Relaxed surfaces of YNi2 (Fd-3m)

Miller indices refer to the conventional cell with roughly a = 7.1 Å. A slab's termination, or an adsorbate's site, needn't be the most stable one. Unless it was free, the lattice is the bulk crystal's, which may come from another functional.

A (311) slab with N added as an adsorbate (1 N, 32 Ni and 16 Y atoms), relaxed in r2SCAN with the first 25 atoms held:
49
Lattice="8.7228 0 0 2.9076 9.6434 0 0 0 23.8896" pbc="T T F"
Y 4.47 2.323 6.725
Ni 5.059 4.994 6.72
Y 9.61 6.261 7.02
Y 7.883 1.648 7.164
Ni 7.233 4.423 7.548
Y 6.417 7.328 7.509
Ni 8.732 9.313 7.604
Ni 2.051 1.999 7.722
Ni 2.886 4.374 7.656
Ni 3.623 6.74 7.664
Ni 4.299 9.323 7.714
Ni 10.872 8.537 8.529
Ni 9.405 3.78 8.555
Y 3.764 0.377 9.307
Y 5.158 4.762 9.281
Ni 8.01 5.556 9.512
Ni 8.698 7.857 9.495
Ni 6.576 0.716 9.629
Ni 7.303 3.021 9.642
Ni 4.387 7.881 9.617
Ni 2.911 3.054 9.725
Y 0.75 1.081 9.93
Y 2.229 5.905 9.897
Ni 6.516 7.264 10.523
Ni 5.114 2.38 10.866
Y 9.368 3.734 11.491
Y 10.804 8.603 11.523
Ni 4.299 6.621 11.681
Ni 8.797 6.563 11.655
Ni 4.96 9.027 11.667
Ni 7.226 1.752 11.782
Ni 3.639 4.097 11.823
Ni 2.908 1.823 11.856
Y 6.474 5.03 12.181
Y 7.608 8.919 12.48
Ni 0.723 1.192 12.841
Ni 2.24 5.821 12.811
Ni 7.358 0.305 13.718
Ni 7.971 2.936 13.739
Ni 8.754 5.27 13.748
Ni 9.709 7.584 13.745
Y 5.203 2.307 13.758
Ni 4.358 5.057 13.845
Ni 2.82 0.614 13.853
Y 4.176 7.838 14.167
Y 2.012 3.441 14.396
N 6.281 8.589 14.439
Ni 6.553 4.645 14.706
Y 7.592 7.177 15.32

A (311) slab with N added as an adsorbate (1 N, 32 Ni and 16 Y atoms), relaxed in r2SCAN with the first 25 atoms held:
49
Lattice="8.7228 0 0 2.9076 9.6434 0 0 0 23.8896" pbc="T T F"
Y 4.47 2.323 6.725
Ni 5.059 4.994 6.72
Y 9.61 6.261 7.02
Y 7.883 1.648 7.164
Ni 7.233 4.423 7.548
Y 6.417 7.328 7.509
Ni 8.732 9.313 7.604
Ni 2.051 1.999 7.722
Ni 2.886 4.374 7.656
Ni 3.623 6.74 7.664
Ni 4.299 9.323 7.714
Ni 10.872 8.537 8.529
Ni 9.405 3.78 8.555
Y 3.764 0.377 9.307
Y 5.158 4.762 9.281
Ni 8.01 5.556 9.512
Ni 8.698 7.857 9.495
Ni 6.576 0.716 9.629
Ni 7.303 3.021 9.642
Ni 4.387 7.881 9.617
Ni 2.911 3.054 9.725
Y 0.75 1.081 9.93
Y 2.229 5.905 9.897
Ni 6.516 7.264 10.523
Ni 5.114 2.38 10.866
Y 9.338 3.748 11.493
Y 10.909 8.569 11.509
Ni 4.26 6.594 11.67
Ni 8.771 6.586 11.665
Ni 5.059 8.934 11.731
Ni 7.24 1.752 11.776
Ni 2.928 1.778 11.87
Ni 3.602 4.059 11.873
Y 7.857 9.214 12.121
Y 6.451 5.097 12.235
Ni 2.205 5.814 12.821
Ni 0.762 1.111 12.857
Ni 7.332 0.324 13.695
Ni 7.98 2.906 13.745
Ni 9.648 7.627 13.678
Ni 2.937 0.367 13.772
Y 5.242 2.341 13.848
Ni 8.784 5.281 13.78
Ni 4.297 5.099 13.893
Y 4.036 7.884 14.219
Y 1.97 3.271 14.355
Ni 6.647 4.718 14.738
N 5.561 6.231 14.679
Y 7.32 7.519 15.001

A (311) slab (32 Ni and 16 Y atoms), relaxed in r2SCAN with the first 25 atoms held:
48
Lattice="8.7228 0 0 2.9076 9.6434 0 0 0 23.8896" pbc="T T F"
Y 4.47 2.323 6.725
Ni 5.059 4.994 6.72
Y 9.61 6.261 7.02
Y 7.883 1.648 7.164
Ni 7.233 4.423 7.548
Y 6.417 7.328 7.509
Ni 8.732 9.313 7.604
Ni 2.051 1.999 7.722
Ni 2.886 4.374 7.656
Ni 3.623 6.74 7.664
Ni 4.299 9.323 7.714
Ni 10.872 8.537 8.529
Ni 9.405 3.78 8.555
Y 3.764 0.377 9.307
Y 5.158 4.762 9.281
Ni 8.01 5.556 9.512
Ni 8.698 7.857 9.495
Ni 6.576 0.716 9.629
Ni 7.303 3.021 9.642
Ni 4.387 7.881 9.617
Ni 2.911 3.054 9.725
Y 0.75 1.081 9.93
Y 2.229 5.905 9.897
Ni 6.516 7.264 10.523
Ni 5.114 2.38 10.866
Y 9.399 3.738 11.493
Y 10.88 8.564 11.462
Ni 4.323 6.62 11.744
Ni 8.723 6.59 11.666
Ni 7.242 1.761 11.773
Ni 5.053 8.927 11.761
Ni 2.932 1.786 11.893
Ni 3.62 4.087 11.875
Y 6.474 4.891 12.112
Y 7.865 9.262 12.085
Ni 2.225 5.858 12.836
Ni 0.757 1.108 12.864
Ni 7.332 0.318 13.676
Ni 8.003 2.904 13.727
Ni 8.744 5.269 13.736
Ni 9.586 7.641 13.671
Ni 2.9 0.328 13.785
Ni 4.394 5.214 13.84
Y 5.211 2.318 13.874
Y 3.76 7.988 14.221
Y 2.012 3.373 14.37
Ni 6.568 4.655 14.673
Y 7.182 7.324 14.683
